Relaxed point defects in GeMg2Te4 (I-4)

Each is one defect in a periodic cell, named by the atoms that it adds and removes. Nearby atoms may have rearranged, and its site needn't be the most stable one. Unless it was free, the lattice is the bulk crystal's, which may come from another functional.

One Te vacancy (Ge8Mg16Te31, charge +2), relaxed in r2SCAN+rVV10:
55
Lattice="-12.3103 0 0 0 -12.3103 0 -6.1551 -6.1551 12.0865" pbc="T T T"
Ge -12.273 -6.183 0.003
Ge -6.146 -0.07 0.005
Ge -6.067 -6.079 0.074
Mg -9.169 -3.191 0.133
Te -1.662 -7.462 1.504
Te -4.55 -11.098 1.612
Te -1.572 -1.3 1.63
Te -7.867 -1.182 1.616
Te -7.665 -7.406 1.657
Te -10.697 -4.971 1.681
Te -4.538 -4.77 1.714
Mg -6.133 -9.296 3.038
Mg -6.207 -2.943 3.04
Mg -12.277 -3.153 3.066
Mg -12.643 -8.824 3.469
Te -8.006 -10.832 4.416
Te -4.338 -7.665 4.408
Te -7.957 -4.631 4.397
Te -10.562 -13.786 4.456
Te -4.336 -13.737 4.453
Te -14.102 -10.885 4.477
Te -10.464 -7.57 4.482
Te -14.119 -4.678 4.473
Ge -9.207 -15.365 6.039
Mg -6.186 -12.28 6.04
Mg -6.162 -6.161 5.975
Ge -3.106 -15.38 6.061
Mg -12.29 -12.33 6.133
Ge -9.234 -9.255 6.076
Ge -3.096 -9.244 6.066
Mg -12.291 -6.091 6.123
Te -7.636 -7.923 7.637
Te -4.722 -4.371 7.625
Te -13.838 -14.111 7.715
Te -7.607 -14.113 7.668
Te -10.823 -10.511 7.706
Te -4.729 -10.464 7.678
Te -13.769 -7.991 7.661
Te -10.83 -4.255 7.694
Mg -15.399 -6.15 8.94
Mg -15.454 -12.271 9.041
Mg -9.332 -6.203 8.982
Mg -9.224 -12.339 9.057
Te -13.499 -17.005 10.353
Te -7.408 -16.942 10.399
Te -17.17 -13.973 10.48
Te -11.049 -13.881 10.513
Te -7.408 -10.752 10.468
Te -13.603 -10.742 10.512
Te -17.055 -7.873 10.451
Te -11.024 -7.826 10.484
Mg -14.75 -14.858 11.528
Ge -6.465 -6.58 11.714
Mg -9.275 -15.484 12.055
Mg -9.227 -9.306 12.061

One Te vacancy (Ge8Mg16Te31, charge +1, atomic moments summing to 0.6 μB), relaxed in r2SCAN+rVV10:
55
Lattice="-12.3103 0 0 0 -12.3103 0 -6.1551 -6.1551 12.0865" pbc="T T T"
Mg -9.231 -3.128 0.035
Ge -12.237 -0.064 0.008
Ge -6.073 -6.073 0.06
Te -1.649 -7.436 1.514
Te -4.549 -11.101 1.602
Te -7.675 -7.43 1.618
Te -1.556 -1.326 1.633
Te -7.875 -1.188 1.594
Te -10.688 -4.939 1.662
Te -4.54 -4.751 1.68
Mg -6.144 -9.311 3.011
Mg -12.337 -3.155 3.04
Mg -6.218 -2.95 3.018
Mg -12.618 -8.852 3.428
Te -10.572 -13.829 4.443
Te -14.106 -10.898 4.428
Te -8.034 -10.824 4.396
Te -4.366 -7.671 4.398
Te -7.932 -4.647 4.408
Te -4.371 -13.758 4.473
Te -10.482 -7.558 4.481
Te -14.139 -4.696 4.497
Ge -9.208 -15.383 6.039
Mg -6.22 -12.279 6.019
Ge -3.098 -9.263 6.029
Mg -6.16 -6.167 6.014
Ge -3.135 -15.402 6.082
Mg -12.295 -12.346 6.095
Ge -9.241 -9.242 6.072
Mg -12.303 -6.089 6.134
Te -7.614 -14.102 7.646
Te -4.738 -10.469 7.644
Te -13.781 -8.004 7.626
Te -13.847 -14.102 7.705
Te -10.831 -10.53 7.683
Te -7.651 -7.928 7.657
Te -4.724 -4.395 7.68
Te -10.809 -4.287 7.704
Mg -15.471 -12.265 9.026
Mg -15.449 -6.256 9.001
Mg -9.235 -12.355 9.053
Mg -9.285 -6.187 9.083
Te -13.51 -17.05 10.324
Te -7.434 -16.954 10.47
Te -17.169 -13.974 10.464
Te -11.05 -13.897 10.525
Te -7.414 -10.769 10.457
Te -13.618 -10.749 10.497
Te -17.18 -7.863 10.466
Te -11.029 -7.852 10.478
Mg -14.712 -14.848 11.443
Mg -9.224 -15.491 12.043
Ge -18.408 -12.332 12.084
Mg -9.158 -9.243 12.073
Ge -12.293 -6.236 12.081

One Mg vacancy (Ge8Mg15Te32, charge -2), relaxed in r2SCAN+rVV10:
55
Lattice="-12.3103 0 0 0 -12.3103 0 -6.1551 -6.1551 12.0865" pbc="T T T"
Ge -12.311 -12.302 0.009
Ge -6.158 -12.287 0.004
Mg -3.083 -9.233 0.047
Mg -9.232 -3.072 0.043
Te -10.713 -11.002 1.608
Te -7.731 -7.478 1.577
Te -1.558 -7.47 1.625
Te -10.732 -4.864 1.627
Te -4.562 -4.856 1.593
Te -7.765 -1.266 1.638
Te -1.575 -1.328 1.598
Te -4.512 -11.058 1.658
Mg -6.12 -9.241 3.03
Mg -6.174 -3.078 3.03
Mg -12.342 -9.289 3.12
Mg -12.258 -3.038 3.116
Te -14.143 -10.871 4.447
Te -4.4 -7.576 4.419
Te -14.117 -4.651 4.443
Te -7.929 -4.714 4.413
Te -4.381 -13.83 4.468
Te -10.511 -13.737 4.462
Te -7.945 -10.778 4.456
Te -10.517 -7.648 4.45
Ge -3.084 -9.241 5.95
Ge -9.242 -3.052 5.947
Mg -6.164 -12.308 6.038
Mg -12.315 -6.153 6.034
Mg -6.166 -6.15 6.038
Ge -15.378 -15.389 6.124
Ge -9.243 -9.22 6.126
Te -13.749 -14.152 7.636
Te -7.656 -14.109 7.629
Te -10.868 -10.477 7.618
Te -4.652 -10.519 7.624
Te -13.827 -7.947 7.616
Te -10.787 -4.376 7.611
Te -7.575 -7.924 7.671
Te -4.725 -4.396 7.659
Mg -15.343 -12.362 8.959
Mg -9.279 -12.261 8.953
Mg -9.24 -6.184 9.043
Mg -15.375 -6.131 9.041
Te -13.572 -16.829 10.428
Te -11.062 -7.757 10.448
Te -7.481 -16.875 10.492
Te -17.182 -13.871 10.454
Te -10.993 -13.89 10.469
Te -13.64 -10.721 10.469
Te -7.467 -10.733 10.457
Te -17.155 -7.732 10.489
Mg -15.391 -15.388 12.027
Mg -9.245 -9.227 12.037
Ge -12.311 -12.305 12.06
Ge -6.162 -12.301 12.084

One Mg vacancy (Ge8Mg15Te32, charge -1, atomic moments summing to 0.6 μB), loosely relaxed in r2SCAN+rVV10:
55
Lattice="-12.3103 0 0 0 -12.3103 0 -6.1551 -6.1551 12.0865" pbc="T T T"
Ge -12.304 -12.3 0.009
Mg -3.085 -9.219 0.02
Ge -0.021 -6.139 0.005
Mg -9.244 -3.086 0.01
Te -4.549 -11.061 1.604
Te -10.7 -11.005 1.601
Te -7.742 -7.462 1.573
Te -1.587 -7.452 1.629
Te -10.73 -4.856 1.633
Te -4.545 -4.876 1.599
Te -7.754 -1.312 1.633
Te -1.569 -1.305 1.611
Mg -6.141 -9.242 3.005
Mg -6.125 -3.087 3.035
Mg -12.343 -9.285 3.085
Mg -12.263 -3.022 3.125
Te -7.951 -10.795 4.445
Te -10.523 -7.626 4.415
Te -4.395 -7.619 4.413
Te -7.955 -4.68 4.386
Te -14.128 -4.642 4.438
Te -4.368 -13.812 4.478
Te -10.575 -13.7 4.608
Te -14.002 -10.886 4.607
Ge -3.08 -9.248 5.983
Mg -6.181 -6.162 6.018
Mg -12.324 -6.15 6.019
Ge -9.229 -3.062 6.001
Ge -15.382 -15.385 6.125
Mg -6.158 -12.311 6.053
Ge -9.239 -9.194 6.064
Te -10.911 -10.6 7.446
Te -13.728 -14.129 7.606
Te -4.667 -10.515 7.639
Te -13.812 -7.938 7.624
Te -10.804 -4.382 7.62
Te -4.731 -4.408 7.645
Te -7.63 -14.119 7.657
Te -7.609 -7.944 7.677
Mg -15.329 -12.339 8.958
Mg -9.266 -12.28 8.97
Mg -15.385 -6.142 9.04
Mg -9.227 -6.154 9.054
Te -13.578 -16.84 10.436
Te -7.461 -16.864 10.497
Te -11.007 -13.88 10.457
Te -17.178 -13.841 10.452
Te -13.618 -10.711 10.467
Te -7.469 -10.716 10.462
Te -11.034 -7.766 10.451
Te -17.172 -7.734 10.475
Mg -15.404 -15.374 12.033
Ge -12.308 -12.3 12.063
Mg -9.226 -9.228 12.08
Ge -12.353 -6.152 12.076

One Ge vacancy (Ge7Mg16Te32, charge -4), relaxed in r2SCAN+rVV10:
55
Lattice="-12.3103 0 0 0 -12.3103 0 -6.1551 -6.1551 12.0865" pbc="T T T"
Ge -12.321 -6.15 0.029
Mg -9.294 -9.345 0.114
Mg -3.03 -2.952 0.127
Te -10.744 -11.075 1.538
Te -4.554 -11.011 1.59
Te -1.571 -7.487 1.634
Te -7.751 -7.447 1.581
Te -4.55 -4.876 1.59
Te -10.736 -4.83 1.625
Te -7.752 -1.298 1.565
Te -1.58 -1.236 1.563
Mg -12.153 -9.307 2.92
Mg -12.478 -3.017 2.911
Mg -6.156 -9.23 2.992
Mg -6.153 -3.084 2.977
Te -10.524 -13.771 4.271
Te -14.126 -10.822 4.304
Te -4.416 -13.809 4.449
Te -7.92 -10.806 4.449
Te -10.525 -7.624 4.458
Te -4.44 -7.624 4.503
Te -14.106 -4.688 4.461
Te -7.887 -4.677 4.475
Mg -12.313 -12.312 5.884
Ge -9.272 -15.339 5.985
Mg -6.165 -12.317 6.034
Ge -15.352 -9.257 6.023
Mg -12.304 -6.149 6.03
Ge -9.188 -9.199 6.084
Ge -3.123 -3.101 6.079
Mg -6.161 -6.147 6.208
Te -7.659 -14.081 7.632
Te -13.764 -14.043 7.603
Te -10.832 -10.599 7.593
Te -4.644 -10.582 7.617
Te -13.753 -7.93 7.629
Te -10.809 -4.392 7.616
Te -7.598 -7.98 7.802
Te -4.689 -4.344 7.796
Mg -15.376 -12.313 9.09
Mg -9.229 -12.321 9.091
Mg -15.42 -6.27 9.151
Mg -9.149 -6.036 9.173
Te -13.616 -16.85 10.458
Te -17.178 -13.894 10.498
Te -10.954 -13.942 10.528
Te -13.657 -10.683 10.523
Te -7.481 -10.708 10.523
Te -17.249 -7.678 10.464
Te -11.011 -7.733 10.452
Te -7.331 -16.986 10.556
Mg -9.047 -15.501 11.986
Mg -15.561 -9.135 11.967
Ge -12.309 -18.448 12.055
Ge -12.303 -12.313 12.061

One Ge vacancy (Ge7Mg16Te32, charge -2), loosely relaxed in r2SCAN+rVV10:
55
Lattice="-12.3103 0 0 0 -12.3103 0 -6.1551 -6.1551 12.0865" pbc="T T T"
Ge -12.312 -6.19 0.033
Mg -3.063 -9.366 0.199
Mg -9.352 -9.525 0.289
Te -2.027 -1.083 1.29
Te -10.745 -4.725 1.545
Te -7.809 -1.392 1.502
Te -7.867 -7.428 1.586
Te -4.585 -4.941 1.568
Te -4.799 -10.979 1.746
Te -1.53 -7.481 1.696
Te -10.874 -11.255 1.793
Mg -12.286 -2.594 2.569
Mg -6.146 -3.076 2.951
Mg -12.126 -9.244 3.073
Mg -6.255 -9.064 3.112
Te -10.448 -13.5 4.21
Te -13.909 -4.405 4.19
Te -4.365 -13.728 4.345
Te -14.094 -10.732 4.388
Te -10.418 -7.575 4.474
Te -4.362 -7.555 4.494
Te -7.884 -4.621 4.456
Te -7.873 -10.73 4.573
Ge -9.318 -15.287 5.946
Mg -12.266 -6.015 5.904
Ge -15.294 -3.007 5.898
Mg -12.25 -12.171 5.951
Mg -6.115 -12.317 6.063
Ge -15.38 -9.218 6.062
Mg -6.129 -6.07 6.139
Ge -9.132 -9.118 6.189
Te -13.682 -14.056 7.52
Te -13.682 -7.88 7.512
Te -7.616 -14.145 7.622
Te -4.46 -4.334 7.595
Te -4.594 -10.619 7.679
Te -10.768 -10.519 7.714
Te -10.734 -4.434 7.665
Te -7.44 -7.931 7.861
Mg -15.432 -12.546 9.076
Mg -9.196 -12.392 9.073
Mg -15.305 -6.246 9.075
Mg -9.202 -6.195 9.205
Te -13.628 -10.886 10.399
Te -11.213 -7.759 10.386
Te -17.149 -7.668 10.36
Te -13.681 -16.805 10.537
Te -10.926 -14.036 10.542
Te -7.432 -10.763 10.476
Te -17.257 -14.105 10.594
Te -7.586 -17.629 11.345
Mg -15.458 -9.224 11.786
Mg -9.391 -9.307 11.932
Ge -12.398 -18.451 12.079
Ge -12.335 -12.427 12.053

One Ge vacancy (Ge7Mg16Te32, charge -3, atomic moments summing to 0.5 μB), loosely relaxed in r2SCAN+rVV10:
55
Lattice="-12.3103 0 0 0 -12.3103 0 -6.1551 -6.1551 12.0865" pbc="T T T"
Ge -6.223 -0.016 0.016
Ge -12.293 -6.206 0.073
Mg -3.082 -9.361 0.221
Mg -9.34 -9.514 0.26
Te -2.047 -1.066 1.282
Te -7.853 -1.461 1.48
Te -7.882 -7.401 1.582
Te -4.579 -4.928 1.554
Te -10.715 -4.639 1.569
Te -1.576 -7.523 1.723
Te -10.85 -11.242 1.785
Te -4.792 -10.918 1.783
Mg -12.282 -2.558 2.559
Mg -6.177 -3.098 2.94
Mg -12.155 -9.263 3.064
Mg -6.266 -9.033 3.117
Te -10.466 -13.473 4.222
Te -13.897 -4.394 4.176
Te -4.39 -13.741 4.331
Te -14.081 -10.766 4.412
Te -10.438 -7.588 4.467
Te -4.383 -7.528 4.495
Te -7.87 -4.64 4.487
Te -7.871 -10.717 4.575
Ge -9.318 -15.279 5.944
Mg -12.262 -6.011 5.902
Ge -15.302 -3.016 5.888
Mg -12.249 -12.177 5.986
Ge -15.382 -9.212 6.043
Mg -6.117 -12.312 6.06
Ge -9.135 -9.112 6.202
Mg -6.126 -6.076 6.166
Te -13.686 -14.076 7.519
Te -13.679 -7.877 7.502
Te -7.614 -14.133 7.625
Te -4.452 -4.349 7.596
Te -4.585 -10.628 7.672
Te -10.768 -10.528 7.726
Te -10.727 -4.44 7.664
Te -7.416 -7.936 7.874
Mg -15.434 -12.568 9.073
Mg -9.186 -12.38 9.092
Mg -15.282 -6.235 9.083
Mg -9.188 -6.204 9.205
Te -11.181 -7.781 10.339
Te -17.15 -7.658 10.33
Te -13.628 -10.895 10.375
Te -13.674 -16.811 10.549
Te -10.929 -14.036 10.538
Te -7.436 -10.765 10.488
Te -17.229 -14.133 10.566
Te -7.597 -17.613 11.347
Mg -15.47 -9.238 11.762
Mg -9.38 -9.302 11.899
Ge -12.334 -12.422 12.049

One Ge vacancy (Ge7Mg16Te32, charge -1, atomic moments summing to 0.6 μB), loosely relaxed in r2SCAN+rVV10:
55
Lattice="-12.3103 0 0 0 -12.3103 0 -6.1551 -6.1551 12.0865" pbc="T T T"
Ge -6.248 -12.296 0.011
Ge -0.024 -6.186 0.011
Mg -9.322 -9.422 0.194
Mg -3.041 -9.39 0.162
Te -1.966 -1.088 1.308
Te -7.831 -7.411 1.586
Te -4.544 -4.926 1.584
Te -10.766 -4.79 1.583
Te -7.783 -1.371 1.575
Te -10.727 -11.251 1.663
Te -4.768 -10.989 1.731
Te -1.548 -7.492 1.665
Mg -12.286 -2.661 2.634
Mg -12.147 -9.322 2.945
Mg -6.105 -3.066 2.982
Mg -6.237 -9.083 3.096
Te -13.973 -4.409 4.216
Te -10.458 -13.589 4.305
Te -4.391 -13.7 4.429
Te -14.098 -10.757 4.384
Te -10.469 -7.627 4.422
Te -7.929 -4.613 4.403
Te -4.351 -7.542 4.45
Te -7.869 -10.755 4.56
Ge -15.334 -15.324 5.949
Mg -12.27 -6.004 5.874
Ge -9.27 -15.302 5.971
Mg -12.287 -12.217 5.982
Ge -15.341 -9.166 6.026
Ge -9.208 -9.168 6.116
Mg -6.167 -6.079 6.058
Mg -6.123 -12.25 6.153
Te -13.66 -7.855 7.507
Te -13.743 -14.061 7.583
Te -10.776 -4.372 7.633
Te -4.533 -4.375 7.602
Te -7.603 -14.145 7.651
Te -10.797 -10.519 7.702
Te -4.575 -10.45 7.735
Te -7.612 -7.864 7.735
Mg -15.449 -12.465 9.094
Mg -9.215 -12.386 9.073
Mg -15.308 -6.24 9.055
Mg -9.274 -6.146 9.205
Te -13.567 -10.886 10.409
Te -11.221 -7.752 10.409
Te -13.668 -16.828 10.511
Te -17.271 -14.059 10.541
Te -10.928 -14.044 10.535
Te -7.449 -10.741 10.463
Te -17.053 -7.782 10.472
Te -7.55 -17.673 11.313
Mg -9.38 -9.279 11.947
Mg -15.315 -9.313 11.955
Ge -12.285 -12.423 12.072

One interstitial Te atom (Ge8Mg16Te33, charge -2), loosely relaxed in r2SCAN+rVV10:
57
Lattice="-12.3103 0 0 0 -12.3103 0 -6.1551 -6.1551 12.0865" pbc="T T T"
Ge -12.219 -6.274 0.027
Mg -9.227 -3.145 0.017
Mg -3.093 -9.256 0.079
Ge -12.181 -12.222 0.167
Ge -6.095 -6.182 0.351
Te -4.531 -3.509 0.588
Te -1.571 -1.323 1.533
Te -7.794 -1.226 1.539
Te -4.567 -11.141 1.601
Te -10.605 -10.853 1.709
Te -7.901 -7.716 1.719
Te -1.608 -7.419 1.653
Te -10.674 -4.949 1.674
Te -4.642 -5.356 2.707
Mg -6.293 -9.477 3.009
Mg -12.342 -3.145 2.993
Mg -6.109 -2.945 3.012
Mg -12.281 -9.14 3.106
Te -10.597 -13.789 4.383
Te -13.969 -10.916 4.419
Te -7.953 -4.59 4.357
Te -4.347 -13.727 4.507
Te -4.42 -7.974 4.451
Te -7.965 -10.984 4.627
Te -10.519 -7.614 4.613
Te -13.956 -4.738 4.575
Mg -6.132 -6.195 5.834
Ge -9.321 -3.109 6.004
Mg -12.269 -12.362 6.111
Ge -15.352 -9.452 6.107
Ge -15.379 -3.108 6.067
Mg -6.142 -12.412 6.225
Ge -9.239 -9.295 6.159
Mg -12.3 -6.247 6.285
Te -4.71 -4.503 7.577
Te -7.692 -14.227 7.678
Te -13.795 -14.118 7.71
Te -13.815 -8.104 7.74
Te -7.574 -7.918 7.671
Te -10.858 -4.344 7.723
Te -10.817 -10.606 7.788
Te -4.675 -10.595 7.782
Mg -15.415 -6.245 9.021
Mg -9.07 -5.97 8.973
Mg -9.248 -12.46 9.156
Mg -15.391 -12.375 9.188
Te -10.958 -7.599 10.221
Te -13.624 -16.885 10.34
Te -7.189 -10.944 10.264
Te -17.166 -14.06 10.469
Te -7.393 -16.837 10.618
Te -11.004 -13.952 10.603
Te -13.684 -10.82 10.589
Te -17.185 -7.723 10.571
Mg -8.472 -8.757 11.324
Mg -15.319 -15.452 12.017
Ge -12.318 -6.152 11.978

One interstitial Mg atom (Ge8Mg17Te32, charge +2), loosely relaxed in r2SCAN+rVV10:
57
Lattice="-12.3103 0 0 0 -12.3103 0 -6.1551 -6.1551 12.0865" pbc="T T T"
Mg -9.217 -9.156 0.013
Mg -9.227 -3.053 0
Te -1.464 -7.657 1.406
Te -4.655 -4.555 1.393
Te -10.646 -11.003 1.611
Te -4.537 -11.031 1.572
Te -7.708 -7.345 1.623
Te -10.703 -4.873 1.632
Te -7.774 -1.227 1.586
Te -1.579 -1.195 1.565
Mg -6.203 -9.282 2.913
Mg -12.239 -2.957 2.918
Mg -3.079 -6.123 2.992
Mg -12.196 -9.265 3.11
Mg -6.242 -2.966 3.1
Te -4.305 -13.766 4.382
Te -10.504 -13.707 4.411
Te -14.145 -10.767 4.391
Te -7.962 -10.819 4.405
Te -7.998 -4.629 4.442
Te -10.463 -7.586 4.45
Te -4.621 -7.691 4.62
Te -13.843 -4.548 4.608
Ge -9.241 -15.297 6.043
Mg -12.329 -12.271 6.009
Mg -6.121 -12.274 5.998
Ge -9.203 -9.224 6.044
Ge -3.115 -15.317 6.09
Ge -15.328 -9.218 6.099
Mg -12.146 -6.199 6.205
Mg -6.307 -6.022 6.202
Te -7.593 -14.055 7.63
Te -10.839 -10.488 7.619
Te -4.666 -10.483 7.643
Te -13.777 -14.073 7.655
Te -7.642 -7.971 7.718
Te -13.769 -7.928 7.712
Te -10.787 -4.263 7.71
Te -4.663 -4.311 7.697
Mg -15.378 -12.272 9.043
Mg -9.214 -12.264 8.997
Mg -15.372 -6.114 9.103
Mg -9.208 -6.107 9.051
Te -7.37 -16.835 10.394
Te -11.032 -13.853 10.399
Te -13.597 -10.655 10.436
Te -7.416 -10.659 10.403
Te -11.076 -7.666 10.386
Te -13.6 -16.784 10.47
Te -17.17 -13.862 10.451
Te -17.172 -7.726 10.47
Mg -9.305 -15.485 11.905
Mg -9.137 -9.025 11.894
Ge -12.338 -12.297 11.991
Ge -18.411 -12.208 12.005
Ge -18.409 -18.394 12.061
Ge -12.339 -18.42 12.051

One interstitial Mg atom (Ge8Mg17Te32, charge +1, atomic moments summing to 0.5 μB), loosely relaxed in r2SCAN+rVV10:
57
Lattice="-12.3103 0 0 0 -12.3103 0 -6.1551 -6.1551 12.0865" pbc="T T T"
Te -1.485 -7.67 1.421
Te -4.64 -4.522 1.424
Te -10.65 -10.982 1.61
Te -4.536 -11.025 1.576
Te -7.749 -7.382 1.625
Te -10.69 -4.863 1.625
Te -7.784 -1.237 1.58
Te -1.587 -1.22 1.57
Mg -6.216 -9.281 2.902
Mg -12.228 -2.963 2.911
Mg -3.072 -6.105 2.993
Mg -12.206 -9.261 3.109
Mg -6.237 -2.949 3.103
Te -10.514 -13.703 4.42
Te -4.327 -13.734 4.391
Te -14.132 -10.776 4.389
Te -7.94 -10.827 4.416
Te -10.482 -7.575 4.445
Te -7.986 -4.623 4.438
Te -4.635 -7.678 4.588
Te -13.824 -4.548 4.601
Ge -9.241 -15.3 6.047
Mg -12.334 -12.272 6.021
Mg -6.116 -12.269 6.024
Ge -9.206 -9.219 6.032
Ge -3.12 -15.31 6.087
Ge -15.333 -9.212 6.091
Mg -12.155 -6.207 6.208
Mg -6.298 -6.027 6.186
Te -7.593 -14.055 7.638
Te -10.833 -10.494 7.617
Te -13.774 -14.066 7.665
Te -4.659 -10.487 7.654
Te -7.641 -7.962 7.707
Te -13.766 -7.93 7.719
Te -10.787 -4.285 7.706
Te -4.668 -4.336 7.693
Mg -9.21 -12.263 9.003
Mg -15.362 -12.263 9.051
Mg -15.367 -6.115 9.097
Mg -9.201 -6.107 9.054
Te -7.382 -16.834 10.411
Te -17.163 -13.856 10.43
Te -11.011 -13.868 10.372
Te -13.591 -10.655 10.445
Te -7.426 -10.646 10.394
Te -11.063 -7.665 10.386
Te -13.604 -16.782 10.464
Te -17.162 -7.726 10.457
Mg -9.313 -15.479 11.908
Mg -9.139 -9.036 11.903
Ge -12.323 -12.314 12.012
Ge -18.42 -12.214 12.005
Ge -18.409 -18.406 12.069
Ge -12.34 -18.421 12.053
Mg -15.382 -15.312 12.085
Mg -15.378 -9.217 12.071

One interstitial Ge atom (Ge9Mg16Te32, charge +4), loosely relaxed in r2SCAN+rVV10:
57
Lattice="-12.3103 0 0 0 -12.3103 0 -6.1551 -6.1551 12.0865" pbc="T T T"
Te -1.525 -7.65 1.483
Te -4.642 -4.647 1.461
Te -4.572 -11.116 1.627
Te -10.648 -11.015 1.597
Te -7.749 -7.4 1.639
Te -10.685 -4.922 1.646
Te -7.807 -1.308 1.575
Te -1.579 -1.194 1.618
Mg -6.223 -9.323 2.892
Mg -12.217 -2.983 2.867
Ge -3.09 -6.158 2.996
Mg -12.19 -9.353 3.188
Mg -6.292 -2.975 3.177
Te -10.554 -13.756 4.441
Te -4.325 -13.78 4.381
Te -14.148 -10.856 4.41
Te -7.928 -10.856 4.427
Te -10.436 -7.651 4.426
Te -8.055 -4.67 4.417
Te -4.527 -7.679 4.598
Te -13.915 -4.645 4.566
Ge -9.264 -15.336 6.047
Mg -6.129 -12.301 6.045
Ge -9.203 -9.283 6.05
Ge -3.237 -15.352 6.114
Mg -12.335 -12.339 6.073
Ge -15.204 -9.283 6.152
Mg -12.105 -6.317 6.19
Mg -6.368 -6.006 6.188
Te -7.605 -14.12 7.642
Te -10.842 -10.519 7.641
Te -4.649 -10.456 7.645
Te -13.82 -14.188 7.653
Te -7.635 -8 7.695
Te -4.72 -4.374 7.73
Te -10.836 -4.319 7.677
Te -13.721 -7.953 7.774
Mg -15.395 -12.327 9.048
Mg -9.228 -12.322 8.987
Mg -15.391 -6.16 9.133
Mg -9.23 -6.147 9.062
Te -7.399 -16.851 10.446
Te -11.03 -13.943 10.393
Te -7.462 -10.666 10.39
Te -11.077 -7.729 10.446
Te -13.597 -16.832 10.47
Te -17.248 -13.878 10.474
Te -13.555 -10.733 10.454
Te -17.212 -7.772 10.466
Mg -9.389 -15.587 11.948
Mg -9.087 -9.015 11.939
Ge -12.365 -12.444 11.987
Ge -18.416 -12.147 11.993
Mg -15.394 -9.266 12.047
Ge -18.414 -18.435 12.072
Mg -15.393 -15.347 12.065
Ge -12.371 -6.156 12.072

One interstitial Ge atom (Ge9Mg16Te32, charge +2), loosely relaxed in r2SCAN+rVV10:
57
Lattice="-12.3103 0 0 0 -12.3103 0 -6.1551 -6.1551 12.0865" pbc="T T T"
Ge -6.18 -12.306 0.019
Mg -9.225 -9.191 0.019
Mg -9.255 -3.059 0.016
Te -1.477 -7.593 1.517
Te -4.63 -4.701 1.464
Te -10.667 -11.034 1.604
Te -4.55 -11.048 1.633
Te -7.71 -7.362 1.642
Te -10.705 -4.883 1.641
Te -7.748 -1.307 1.635
Te -1.563 -1.25 1.615
Ge -4.215 -7.372 1.868
Mg -6.293 -9.382 3.04
Mg -12.368 -3.129 3.046
Mg -12.221 -9.328 3.139
Mg -6.228 -3.048 3.18
Te -10.597 -13.808 4.425
Te -4.34 -13.803 4.442
Te -14.165 -10.833 4.394
Te -10.494 -7.627 4.447
Te -14.167 -4.757 4.431
Te -8.062 -10.918 4.46
Te -8.039 -4.675 4.474
Te -4.621 -7.69 4.615
Mg -12.349 -12.32 6.046
Mg -6.16 -12.329 6.041
Mg -12.284 -6.126 6.049
Ge -9.299 -15.345 6.071
Ge -9.266 -9.256 6.069
Ge -15.313 -9.245 6.079
Ge -15.384 -3.109 6.052
Mg -6.317 -6.01 6.234
Te -4.692 -10.473 7.616
Te -13.795 -14.124 7.661
Te -7.646 -14.118 7.666
Te -10.886 -10.516 7.662
Te -7.673 -7.995 7.706
Te -13.769 -7.924 7.672
Te -10.865 -4.331 7.693
Te -4.659 -4.316 7.719
Mg -15.456 -12.345 8.995
Mg -9.238 -12.291 9.014
Mg -9.288 -6.172 9.043
Mg -15.376 -6.134 9.104
Te -7.397 -16.927 10.386
Te -13.701 -10.652 10.356
Te -7.42 -10.676 10.395
Te -13.586 -16.833 10.506
Te -17.224 -13.913 10.478
Te -10.999 -13.864 10.508
Te -17.17 -7.759 10.465
Te -11.076 -7.746 10.476
Ge -12.437 -12.228 11.944
Mg -9.205 -15.555 11.964
Ge -18.42 -12.204 12.018
Mg -9.104 -9.087 11.963
Ge -18.421 -6.15 12.072

One interstitial Ge atom (Ge9Mg16Te32, charge +3, atomic moments summing to 0.6 μB), relaxed in r2SCAN+rVV10:
57
Lattice="-12.3103 0 0 0 -12.3103 0 -6.1551 -6.1551 12.0865" pbc="T T T"
Mg -9.233 -9.195 0
Te -1.466 -7.718 1.401
Te -4.677 -4.601 1.413
Te -4.567 -11.103 1.61
Te -10.651 -11.032 1.608
Te -7.734 -7.393 1.635
Te -10.705 -4.923 1.635
Te -7.803 -1.299 1.587
Te -1.582 -1.212 1.598
Mg -6.222 -9.324 2.907
Mg -12.222 -2.983 2.89
Ge -3.078 -6.176 3
Mg -12.201 -9.342 3.159
Mg -6.278 -2.993 3.152
Te -4.323 -13.796 4.392
Te -10.538 -13.743 4.435
Te -7.945 -10.864 4.425
Te -14.163 -10.829 4.417
Te -10.456 -7.646 4.441
Te -8.044 -4.668 4.436
Te -13.86 -4.58 4.621
Te -4.617 -7.728 4.652
Mg -6.128 -12.309 6.033
Ge -9.261 -15.33 6.052
Ge -3.181 -15.349 6.119
Mg -12.344 -12.326 6.054
Ge -15.284 -9.271 6.144
Ge -9.214 -9.284 6.051
Mg -12.127 -6.283 6.203
Mg -6.36 -6.023 6.209
Te -7.604 -14.111 7.644
Te -10.849 -10.527 7.641
Te -13.802 -14.15 7.67
Te -4.667 -10.502 7.666
Te -7.651 -8.009 7.709
Te -4.697 -4.365 7.721
Te -10.812 -4.316 7.699
Te -13.75 -7.963 7.751
Mg -9.229 -12.319 8.998
Mg -15.381 -12.314 9.054
Mg -15.388 -6.161 9.124
Mg -9.223 -6.148 9.064
Te -7.389 -16.866 10.426
Te -17.199 -13.893 10.448
Te -11.041 -13.92 10.404
Te -13.573 -10.708 10.441
Te -7.449 -10.689 10.403
Te -11.076 -7.715 10.427
Te -13.606 -16.834 10.48
Te -17.201 -7.775 10.469
Mg -9.368 -15.576 11.925
Mg -9.111 -9.039 11.925
Ge -12.36 -12.386 11.993
Ge -18.413 -12.211 11.989
Ge -18.413 -18.437 12.07
Mg -15.393 -9.265 12.064
Ge -12.369 -6.162 12.072
